Relaxed point defects in K2HfZr3N6 (Amm2)

Each is one defect in a periodic cell, named by the atoms that it adds and removes. Nearby atoms may have rearranged, and its site needn't be the most stable one. Unless it was free, the lattice is the bulk crystal's, which may come from another functional.

One N vacancy (Hf6K12N35Zr18), relaxed in r2SCAN:
71
Lattice="0 0 -11.0431 5.8301 8.7465 5.5216 23.3205 17.493 11.0431" pbc="T T T"
Zr 2.915 2.92 -9.039
N 1.467 1.435 -8.267
K 2.915 3.007 -5.511
K 5.829 5.832 -5.503
N 5.839 8.746 -5.506
K 8.745 8.746 -5.513
N 11.652 8.746 -5.506
Zr 14.575 11.656 -3.516
N 1.467 1.447 -2.805
N 4.38 4.362 -2.769
N 13.104 10.197 -2.774
N 7.297 7.311 -2.745
N 10.194 10.182 -2.745
Zr 8.745 8.746 -2.065
Zr 2.915 2.92 -2.019
Zr 5.831 5.829 -1.999
Zr 11.66 11.664 -1.999
N 2.915 2.909 -0.006
N 5.829 5.826 0.013
N 11.661 11.667 0.013
K 14.575 11.67 0.01
N 14.575 14.584 -0.006
K 17.492 14.579 0.018
K 20.405 17.493 0.011
Hf 5.831 5.83 2.018
Zr 8.745 8.746 2.048
Hf 11.659 11.663 2.018
Zr 14.575 14.573 2.004
Hf 17.492 17.493 2.025
Hf 23.319 17.493 2.025
N 4.38 4.378 2.741
N 7.297 7.3 2.717
N 10.193 10.193 2.717
N 13.104 10.209 2.749
N 13.11 13.115 2.741
N 16.041 13.115 2.741
N 18.934 16.042 2.747
N 21.877 18.944 2.747
N 16.024 16.057 2.776
Zr 14.575 11.657 3.502
Zr 17.49 14.576 3.522
Zr 20.405 17.493 3.5
Zr 23.321 20.41 3.522
K 11.662 11.661 5.54
N 14.575 11.66 5.517
K 14.575 14.486 5.532
N 17.492 14.573 5.535
K 17.58 17.493 5.539
N 20.405 17.493 5.517
K 23.231 17.493 5.539
N 23.319 20.413 5.535
N 26.236 23.325 5.517
Hf 17.489 14.577 7.54
Zr 20.405 17.493 7.529
Hf 23.321 20.409 7.54
Zr 26.236 23.33 7.527
N 16.023 16.046 8.239
N 13.11 13.131 8.274
N 16.04 13.131 8.274
N 18.934 16.03 8.271
N 21.877 18.955 8.271
N 24.77 21.855 8.274
N 27.707 24.789 8.269
Zr 14.575 14.573 9.024
Zr 17.492 17.493 9.041
Zr 23.319 17.493 9.041
K 23.319 20.407 11.061
K 26.236 23.316 11.054
N 24.77 21.871 13.784
N 27.707 24.777 13.792
Zr 26.236 23.329 14.545
